Relaxed structures from a DFT study of As on N's site at the threading mixed (a+c) dislocation in GaN (P63mc)

They can include metastable forms and reference structures, such as a clean host or a free molecule. Learned potentials proposed many of the starting structures, and made any amorphous part.

The defect in the dipole's cell (AsGa336N335, charge +1, net moment 1 μB), relaxed in r2SCAN:
672
Lattice="19.2073 -19.3712 2.4399 18.9034 19.3712 -3.2153 0 0 10.3674" pbc="T T T"
N 21.717 9.213 -1.764
N 16.978 11.991 -1.819
N 23.352 11.991 -1.777
N 20.192 11.979 -1.726
N 15.617 14.845 -1.668
N 18.806 14.763 -1.595
N 21.965 14.758 -1.604
Ga 28.04 7.448 -1.51
Ga 13.694 10.122 -1.545
Ga 15.301 7.274 -1.375
Ga 26.454 10.161 -1.368
N 20.672 17.539 -1.386
N 17.51 17.585 -1.361
Ga 24.913 7.424 -1.201
Ga 16.908 10.107 -1.248
Ga 23.308 10.155 -1.168
Ga 15.382 12.941 -1.242
Ga 24.953 12.913 -1.172
Ga 26.614 4.719 -1.135
Ga 18.55 7.345 -1.132
Ga 21.758 7.386 -1.081
Ga 20.128 10.127 -1.127
Ga 18.609 12.893 -1.079
Ga 21.799 12.904 -1.062
Ga 20.328 4.613 -0.917
Ga 23.5 4.653 -0.946
Ga 17.276 15.711 -0.908
Ga 20.426 15.676 -0.889
Ga 28.585 2.095 -0.805
Ga 22.279 1.872 -0.651
Ga 25.428 1.936 -0.718
Ga 19.141 18.466 -0.656
Ga 35.377 1.012 -0.574
Ga 32.213 1.268 -0.579
Ga 19.126 1.825 -0.636
Ga 30.307 -0.504 -0.491
Ga 24.164 -0.875 -0.363
Ga 27.263 -0.735 -0.39
N 32.565 4.78 -0.372
N 7.086 4.639 -0.277
Ga 12.85 0.538 -0.127
Ga 34.172 3.794 -0.096
N 10.359 4.574 -0.11
N 8.859 7.388 -0.071
As 31.404 -4.121 0.009
Ga 29.071 -3.317 0.025
Ga 9.891 0.842 0.037
Ga 3.592 0.925 0.077
Ga 6.749 0.914 0.053
N 10.519 10.193 0.078
N 12.119 7.317 0.22
Ga 16.772 -3.8 0.304
Ga 5.452 3.697 0.273
Ga 8.66 3.663 0.336
N 29.549 4.801 0.262
N 13.724 4.403 0.407
N 27.977 7.471 0.429
N 13.741 10.141 0.43
Ga 7.206 6.464 0.45
Ga 11.931 3.57 0.56
Ga 10.426 6.407 0.639
N 15.335 7.271 0.599
N 26.407 10.183 0.576
Ga 31.289 -6.437 0.748
N 12.198 -4.775 0.721
Ga 31.184 4.091 0.715
N 24.89 7.418 0.744
N 16.927 10.116 0.719
N 15.408 12.964 0.728
Ga 15.387 -6.589 0.824
N 26.588 4.691 0.807
N 18.567 7.328 0.831
N 20.123 10.133 0.83
N 23.283 10.166 0.782
N 24.904 12.947 0.777
N 10.642 -7.441 0.883
N 17.124 4.502 0.925
Ga 29.602 6.609 0.881
N 21.759 7.375 0.873
Ga 12.079 9.189 0.865
N 18.597 12.917 0.881
N 21.766 12.929 0.892
N 20.355 4.582 1.042
N 23.513 4.626 1.004
Ga 13.675 6.279 1.022
N 17.215 15.737 1.05
N 33.589 -1.563 1.121
N 28.643 2.012 1.145
Ga 28.019 9.274 1.06
Ga 13.759 11.977 1.104
N 20.373 15.711 1.065
N 7.557 -7.391 1.241
Ga 13.838 -4.063 1.179
N 25.473 1.887 1.241
Ga 15.295 9.146 1.209
Ga 12.273 -6.586 1.331
N 9.233 -4.669 1.271
N 16.002 1.64 1.344
N 19.155 1.782 1.323
N 22.314 1.837 1.306
Ga 26.5 6.534 1.31
Ga 24.884 9.248 1.346
N 19.084 18.503 1.297
N 30.307 -0.519 1.429
N 35.399 1.068 1.383
N 32.253 1.341 1.358
Ga 28.188 3.841 1.398
Ga 16.957 6.39 1.41
Ga 18.524 9.19 1.424
Ga 16.972 11.963 1.401
Ga 10.691 -9.242 1.498
N 6.182 -4.61 1.51
Ga 33.396 -3.415 1.455
Ga 23.37 6.481 1.518
Ga 21.726 9.221 1.467
Ga 20.184 11.969 1.501
Ga 23.357 11.988 1.458
Ga 15.587 14.785 1.522
N 11.206 -1.987 1.563
N 21.052 -0.961 1.636
N 24.202 -0.916 1.59
N 27.32 -0.812 1.556
Ga 15.594 3.51 1.579
Ga 20.191 6.448 1.552
Ga 18.779 14.74 1.626
Ga 21.946 14.744 1.627
N 8.074 -1.85 1.693
N 14.756 -1.364 1.696
N 17.884 -1.055 1.708
Ga 18.802 3.651 1.738
Ga 25.125 3.743 1.67
Ga 9.169 -6.506 1.783
N 4.923 -1.831 1.783
Ga 35.23 -0.794 1.837
N 12.83 0.569 1.801
Ga 21.988 3.7 1.758
N 34.144 3.873 1.837
Ga 20.645 17.52 1.842
Ga 10.835 -3.824 1.85
N 22.973 -3.708 1.901
N 26.132 -3.666 1.905
N 29.231 -3.465 1.915
Ga 32.122 -0.566 1.932
Ga 17.486 17.551 1.865
N 19.839 -3.749 1.995
N 3.615 0.947 2.031
N 6.772 0.941 2.007
N 9.905 0.884 1.988
Ga 23.947 0.959 2.017
Ga 27.131 1.064 1.964
Ga 30.367 1.502 2.03
N 23.079 -14.723 2.132
N 24.79 -6.464 2.126
Ga 7.785 -3.708 2.145
Ga 17.657 0.831 2.092
Ga 20.788 0.913 2.059
N 19.912 -14.714 2.207
N 24.826 -11.972 2.245
N 23.258 -9.23 2.241
N 21.601 -6.49 2.162
N 16.751 -3.883 2.239
Ga 14.65 0.577 2.244
Ga 33.866 2.024 2.161
N 5.475 3.72 2.23
N 21.629 -11.98 2.268
N 20.083 -9.25 2.348
N 26.476 -9.205 2.293
N 28.037 -6.406 2.259
Ga 4.666 -3.69 2.279
Ga 22.679 -1.836 2.347
Ga 25.836 -1.778 2.314
Ga 28.999 -1.615 2.284
N 8.692 3.699 2.298
N 16.788 -14.655 2.402
N 18.472 -11.969 2.435
N 18.457 -6.541 2.356
Ga 19.529 -1.883 2.418
Ga 12.88 -1.404 2.404
Ga 9.718 -1.002 2.391
N 7.224 6.48 2.409
Ga 16.378 -2.037 2.522
Ga 3.385 -0.917 2.521
Ga 6.544 -0.928 2.467
N 11.967 3.599 2.52
N 31.059 3.751 2.528
Ga 19.64 -18.436 2.567
N 16.928 -9.259 2.613
Ga 24.592 -4.588 2.612
N 10.462 6.427 2.605
Ga 21.488 -15.677 2.743
N 31.39 -6.357 2.741
Ga 21.447 -4.626 2.659
Ga 27.821 -4.496 2.668
Ga 11.569 1.7 2.717
Ga 8.397 1.818 2.733
Ga 5.231 1.853 2.728
N 15.33 -11.939 2.754
Ga 23.212 -7.377 2.813
N 15.329 -6.561 2.762
Ga 18.363 -4.687 2.84
Ga 2.073 1.856 2.762
N 29.541 6.537 2.818
N 12.113 9.191 2.839
Ga 18.352 -15.658 2.863
Ga 20.063 -12.913 2.948
Ga 23.221 -12.907 2.853
Ga 21.686 -10.155 2.928
Ga 24.861 -10.13 2.894
Ga 20.07 -7.414 2.933
Ga 26.414 -7.334 2.851
Ga 7.102 4.609 2.946
Ga 32.667 4.683 2.877
Ga 28.069 -10.125 3.017
N 13.781 -9.242 3.008
N 13.718 -3.775 2.996
N 13.735 6.295 3
N 27.969 9.241 3.001
Ga 18.543 -10.163 3.114
Ga 29.649 -7.292 3.108
Ga 10.363 4.527 3.103
Ga 8.838 7.36 3.146
N 13.736 12.047 3.069
Ga 16.937 -12.881 3.186
N 12.2 -11.896 3.199
Ga 16.955 -7.443 3.225
N 15.314 9.166 3.181
N 12.21 -6.527 3.27
Ga 15.305 -4.723 3.319
N 28.094 3.737 3.339
N 26.446 6.485 3.254
N 24.855 9.229 3.292
Ga 10.455 10.144 3.29
Ga 15.406 -10.144 3.445
N 10.634 -9.208 3.439
N 33.249 -3.535 3.377
N 16.98 6.378 3.375
Ga 12.077 7.287 3.43
N 18.531 9.194 3.385
N 21.717 9.212 3.42
N 16.971 11.996 3.368
N 23.351 11.991 3.407
N 15.534 3.521 3.518
Ga 29.69 4.746 3.506
N 20.18 6.427 3.508
N 23.337 6.448 3.468
N 20.189 11.98 3.458
N 15.581 14.841 3.491
Ga 13.827 -12.8 3.597
Ga 31.686 -4.628 3.58
N 25.064 3.683 3.616
Ga 13.754 4.412 3.641
N 18.799 14.761 3.585
N 21.962 14.758 3.579
Ga 13.833 -7.447 3.666
N 9.107 -6.463 3.726
N 18.762 3.622 3.696
N 21.94 3.657 3.712
Ga 28.038 7.448 3.674
Ga 13.681 10.14 3.652
N 10.736 -3.737 3.785
N 35.156 -0.804 3.785
Ga 15.297 7.279 3.812
Ga 26.454 10.161 3.816
N 20.667 17.539 3.797
N 17.5 17.581 3.824
Ga 12.262 -10.108 3.868
N 32.106 -0.594 3.868
N 27.081 0.983 3.923
Ga 16.904 10.109 3.937
Ga 15.364 12.937 3.942
Ga 12.348 -4.729 3.968
N 17.611 0.79 4.041
N 20.738 0.863 4.012
N 23.892 0.902 3.973
N 30.299 1.338 3.969
Ga 26.615 4.715 4.05
Ga 24.913 7.422 3.982
Ga 23.308 10.155 4.016
Ga 24.952 12.913 4.012
Ga 10.709 -7.418 4.128
N 7.713 -3.656 4.09
N 33.852 2.086 4.11
Ga 17.079 4.552 4.138
Ga 18.55 7.346 4.052
Ga 21.759 7.385 4.103
Ga 20.127 10.126 4.057
Ga 18.606 12.891 4.107
Ga 21.798 12.903 4.123
N 4.606 -3.648 4.229
N 28.963 -1.759 4.25
N 14.613 0.549 4.176
Ga 23.504 4.648 4.238
N 22.635 -1.888 4.301
N 25.799 -1.84 4.27
Ga 33.514 -1.703 4.33
N 12.823 -1.325 4.339
N 9.656 -0.947 4.349
Ga 20.329 4.612 4.267
Ga 17.283 15.71 4.288
Ga 20.425 15.676 4.296
N 19.482 -1.938 4.372
N 6.482 -0.88 4.422
Ga 28.595 2.084 4.383
N 19.659 -18.41 4.522
Ga 7.584 -7.389 4.483
Ga 9.263 -4.693 4.516
N 16.377 -2.116 4.471
N 3.327 -0.876 4.474
Ga 19.128 1.825 4.548
Ga 22.286 1.869 4.532
Ga 25.444 1.918 4.467
Ga 19.138 18.467 4.53
N 21.401 -4.668 4.609
N 24.575 -4.628 4.569
N 27.815 -4.567 4.646
Ga 35.366 0.998 4.605
Ga 32.212 1.253 4.601
Ga 15.98 1.714 4.567
N 21.503 -15.655 4.695
Ga 6.176 -4.625 4.747
Ga 30.32 -0.53 4.691
N 11.505 1.789 4.675
N 2.019 1.894 4.715
N 5.185 1.893 4.682
N 8.356 1.868 4.689
N 18.354 -15.625 4.811
N 23.228 -12.892 4.807
N 23.189 -7.395 4.767
N 26.409 -7.358 4.815
N 18.287 -4.746 4.784
Ga 11.154 -2.074 4.798
Ga 24.185 -0.882 4.818
Ga 27.324 -0.802 4.785
N 32.571 4.783 4.811
N 20.053 -12.897 4.896
N 21.669 -10.154 4.878
N 24.863 -10.13 4.85
N 20.023 -7.435 4.879
Ga 8.043 -1.883 4.921
Ga 14.728 -1.284 4.935
Ga 17.865 -0.994 4.931
Ga 21.031 -0.922 4.863
N 7.084 4.637 4.907
N 28.083 -10.138 4.981
Ga 4.896 -1.852 5.012
N 16.905 -12.86 5.127
N 18.506 -10.164 5.058
N 29.652 -7.357 5.064
Ga 22.958 -3.674 5.129
Ga 26.132 -3.629 5.116
Ga 12.85 0.538 5.056
Ga 34.172 3.789 5.086
N 10.359 4.574 5.074
N 8.855 7.382 5.112
N 16.885 -7.475 5.167
Ga 19.829 -3.709 5.229
Ga 29.357 -3.55 5.229
Ga 9.891 0.842 5.221
Ga 6.748 0.914 5.237
Ga 18.132 -17.479 5.285
N 15.187 -4.816 5.255
Ga 3.591 0.924 5.261
N 10.5 10.177 5.263
Ga 19.965 -14.745 5.443
Ga 23.113 -14.749 5.363
N 15.349 -10.164 5.386
Ga 21.597 -6.464 5.394
Ga 24.765 -6.437 5.351
N 31.113 -4.515 5.352
N 29.546 4.804 5.445
N 12.119 7.322 5.404
N 13.756 -12.848 5.537
Ga 21.657 -11.989 5.502
Ga 24.831 -11.983 5.471
Ga 23.258 -9.219 5.471
Ga 26.451 -9.205 5.514
Ga 27.976 -6.397 5.469
Ga 16.774 -3.799 5.487
Ga 5.451 3.695 5.457
Ga 8.66 3.663 5.52
Ga 16.861 -14.7 5.643
Ga 20.107 -9.24 5.585
N 13.757 -7.484 5.605
Ga 18.477 -6.512 5.597
N 13.724 4.406 5.591
Ga 7.203 6.46 5.635
N 27.976 7.472 5.613
N 13.716 10.195 5.622
Ga 18.522 -11.984 5.675
Ga 11.932 3.571 5.744
N 12.198 -10.14 5.807
Ga 31.213 -6.443 5.849
Ga 10.426 6.408 5.822
N 15.327 7.287 5.783
N 26.406 10.183 5.759
Ga 16.974 -9.269 5.855
N 12.198 -4.775 5.905
Ga 31.185 4.103 5.892
N 24.889 7.418 5.928
N 16.922 10.125 5.901
N 15.386 12.985 5.909
Ga 15.395 -11.974 5.996
Ga 15.387 -6.588 6.008
N 26.589 4.691 5.991
N 18.565 7.332 6.014
Ga 12.076 9.197 6.05
N 20.121 10.133 6.013
N 23.282 10.166 5.965
N 24.903 12.947 5.96
N 10.641 -7.441 6.066
N 17.122 4.507 6.108
Ga 29.602 6.611 6.065
N 21.758 7.375 6.056
N 18.59 12.918 6.066
N 21.764 12.929 6.076
N 20.354 4.583 6.226
N 23.514 4.625 6.188
Ga 13.674 6.284 6.206
Ga 28.018 9.275 6.244
N 17.232 15.737 6.238
N 20.378 15.711 6.248
Ga 13.838 -9.271 6.252
N 33.544 -1.607 6.284
N 28.65 2.01 6.333
Ga 13.692 12.074 6.279
Ga 12.268 -11.933 6.443
N 7.556 -7.391 6.425
Ga 13.838 -4.063 6.362
N 25.476 1.884 6.423
Ga 15.281 9.172 6.388
Ga 12.273 -6.586 6.515
N 9.233 -4.669 6.455
N 32.255 1.325 6.542
N 16.002 1.641 6.527
N 19.155 1.783 6.506
N 22.315 1.838 6.489
Ga 26.5 6.534 6.494
Ga 24.883 9.248 6.529
N 19.09 18.506 6.48
N 30.309 -0.543 6.614
N 35.389 1.058 6.56
Ga 28.189 3.841 6.581
Ga 16.953 6.398 6.592
Ga 18.519 9.194 6.607
Ga 16.954 11.972 6.581
Ga 23.355 11.988 6.641
Ga 10.69 -9.242 6.682
N 6.181 -4.61 6.694
N 11.206 -1.987 6.747
N 27.323 -0.831 6.73
Ga 20.19 6.449 6.735
Ga 23.369 6.481 6.701
Ga 21.724 9.222 6.651
Ga 20.18 11.969 6.685
Ga 15.583 14.794 6.739
Ga 33.492 -3.419 6.763
N 21.053 -0.96 6.819
N 24.204 -0.916 6.772
Ga 15.594 3.512 6.762
Ga 18.785 14.741 6.815
Ga 21.949 14.744 6.811
N 8.073 -1.85 6.877
N 14.757 -1.363 6.88
N 17.885 -1.054 6.891
Ga 18.801 3.653 6.921
Ga 21.987 3.701 6.941
Ga 25.126 3.742 6.851
Ga 9.169 -6.506 6.967
Ga 10.835 -3.824 7.034
N 4.921 -1.831 6.966
Ga 35.219 -0.799 7.016
N 12.83 0.569 6.985
N 34.143 3.868 7.019
Ga 20.648 17.52 7.026
Ga 17.49 17.556 7.047
N 22.977 -3.706 7.083
N 26.143 -3.661 7.077
Ga 32.114 -0.57 7.133
Ga 27.133 1.058 7.135
N 18.073 -17.447 7.236
N 19.841 -3.748 7.178
N 29.304 -3.529 7.202
N 3.613 0.947 7.215
N 6.771 0.942 7.19
N 9.905 0.884 7.171
Ga 20.788 0.914 7.242
Ga 23.947 0.959 7.2
Ga 30.376 1.523 7.22
N 23.077 -14.724 7.316
N 21.601 -6.489 7.345
N 24.786 -6.463 7.31
Ga 7.784 -3.708 7.328
Ga 17.657 0.832 7.276
Ga 33.864 2.02 7.346
N 19.91 -14.717 7.391
N 24.824 -11.974 7.429
N 23.256 -9.23 7.425
N 28.016 -6.414 7.438
N 16.752 -3.882 7.422
Ga 14.65 0.578 7.427
N 5.475 3.721 7.414
N 21.628 -11.981 7.452
N 20.082 -9.25 7.531
N 26.47 -9.21 7.476
N 18.457 -6.54 7.54
Ga 4.665 -3.69 7.463
Ga 22.677 -1.834 7.529
Ga 25.828 -1.775 7.499
Ga 28.977 -1.602 7.45
N 8.691 3.7 7.482
N 16.787 -14.657 7.586
N 18.471 -11.97 7.619
Ga 19.529 -1.882 7.601
Ga 12.88 -1.404 7.587
Ga 9.718 -1.002 7.574
N 7.226 6.482 7.594
Ga 16.379 -2.036 7.705
Ga 3.384 -0.917 7.705
Ga 6.543 -0.928 7.651
N 11.967 3.599 7.703
N 31.058 3.746 7.702
Ga 19.637 -18.439 7.751
N 16.928 -9.259 7.796
N 31.26 -6.345 7.804
Ga 21.448 -4.625 7.841
Ga 24.588 -4.588 7.789
N 10.462 6.427 7.788
Ga 21.487 -15.678 7.927
N 15.332 -11.938 7.937
N 15.329 -6.56 7.946
Ga 27.745 -4.52 7.854
Ga 30.885 -4.437 7.915
Ga 11.569 1.7 7.901
Ga 8.396 1.818 7.917
Ga 2.071 1.856 7.946
Ga 5.23 1.853 7.912
Ga 18.349 -15.663 8.046
Ga 23.22 -12.908 8.037
Ga 23.209 -7.377 7.998
Ga 26.402 -7.342 8.04
Ga 18.364 -4.687 8.024
N 29.543 6.537 8.002
N 12.116 9.187 8.022
Ga 20.062 -12.914 8.132
Ga 21.684 -10.155 8.112
Ga 24.856 -10.133 8.078
Ga 20.069 -7.413 8.117
Ga 7.103 4.61 8.13
Ga 32.667 4.678 8.061
Ga 28.059 -10.136 8.204
N 13.781 -9.242 8.191
N 13.718 -3.774 8.179
N 13.735 6.294 8.184
N 27.97 9.241 8.184
Ga 18.543 -10.163 8.298
Ga 29.62 -7.323 8.293
Ga 10.362 4.527 8.286
Ga 8.841 7.364 8.331
N 13.756 12.021 8.258
Ga 16.937 -12.882 8.369
N 12.2 -11.896 8.383
Ga 16.955 -7.442 8.409
N 26.446 6.488 8.437
N 15.325 9.155 8.358
N 12.21 -6.527 8.454
Ga 15.305 -4.722 8.502
N 28.093 3.745 8.52
N 24.855 9.23 8.475
Ga 10.466 10.155 8.478
Ga 15.407 -10.143 8.629
N 10.634 -9.208 8.623
N 33.351 -3.435 8.629
N 16.982 6.376 8.558
Ga 12.077 7.285 8.613
N 18.534 9.193 8.568
N 15.534 3.521 8.702
Ga 29.693 4.746 8.691
N 20.18 6.427 8.691
N 23.336 6.45 8.651
Ga 13.829 -12.798 8.782
Ga 13.833 -7.447 8.849
N 25.059 3.693 8.797
Ga 13.754 4.41 8.824
N 9.106 -6.463 8.909
N 18.761 3.622 8.879
N 21.938 3.659 8.895
N 10.737 -3.737 8.968
N 35.178 -0.771 8.96
Ga 12.262 -10.107 9.051
N 32.104 -0.577 9.064
N 27.056 1.015 9.093
Ga 12.349 -4.729 9.152
N 17.609 0.79 9.225
N 20.734 0.864 9.195
N 23.884 0.908 9.155
N 30.296 1.358 9.153
Ga 10.709 -7.418 9.311
N 7.714 -3.657 9.273
N 33.856 2.092 9.295
Ga 17.079 4.551 9.322
N 4.608 -3.648 9.412
N 28.878 -1.636 9.388
N 14.612 0.55 9.36
N 22.622 -1.888 9.482
N 25.775 -1.83 9.455
Ga 33.543 -1.657 9.529
N 12.823 -1.325 9.522
N 9.656 -0.947 9.533
N 19.476 -1.939 9.555
N 6.483 -0.88 9.605
N 19.655 -18.412 9.705
Ga 7.584 -7.389 9.667
Ga 9.264 -4.693 9.7
N 24.546 -4.631 9.745
N 16.374 -2.116 9.655
N 3.329 -0.876 9.657
N 21.391 -4.671 9.791
N 27.738 -4.557 9.801
Ga 15.978 1.714 9.751
N 21.502 -15.656 9.879
Ga 6.177 -4.625 9.931
N 11.504 1.788 9.858
N 2.022 1.895 9.898
N 5.186 1.894 9.865
N 8.356 1.869 9.872
N 18.352 -15.629 9.994
N 23.229 -12.891 9.991
N 24.866 -10.127 10.035
N 23.19 -7.396 9.952
N 26.421 -7.349 10.004
N 18.283 -4.747 9.967
Ga 11.154 -2.074 9.982
Ga 21.023 -0.921 10.048
N 20.052 -12.898 10.08
N 21.669 -10.154 10.061
N 20.023 -7.436 10.063
Ga 8.043 -1.883 10.104
Ga 14.727 -1.284 10.118
Ga 17.862 -0.994 10.114
N 18.506 -10.165 10.241
N 28.089 -10.13 10.168
Ga 4.897 -1.852 10.196
N 16.905 -12.862 10.31
N 29.689 -7.329 10.272
Ga 22.94 -3.674 10.315
Ga 26.072 -3.621 10.32
N 16.885 -7.476 10.351
N 15.185 -4.816 10.438
Ga 19.822 -3.71 10.413
Ga 18.128 -17.484 10.468
Ga 23.113 -14.749 10.546
Ga 24.766 -6.437 10.537
Ga 19.963 -14.747 10.627
N 15.348 -10.166 10.57
Ga 21.597 -6.465 10.578
N 13.756 -12.852 10.721
Ga 21.657 -11.99 10.686
Ga 24.833 -11.981 10.655
Ga 23.259 -9.22 10.655
Ga 26.456 -9.199 10.7
Ga 27.992 -6.376 10.665
Ga 16.86 -14.702 10.827
Ga 20.107 -9.241 10.769
N 13.757 -7.484 10.788
Ga 18.477 -6.513 10.781
Ga 18.522 -11.986 10.858
N 12.199 -10.14 10.99
Ga 16.974 -9.27 11.039
Ga 15.394 -11.975 11.18
Ga 13.838 -9.272 11.436
Ga 12.269 -11.933 11.627
N 18.08 -17.438 12.419
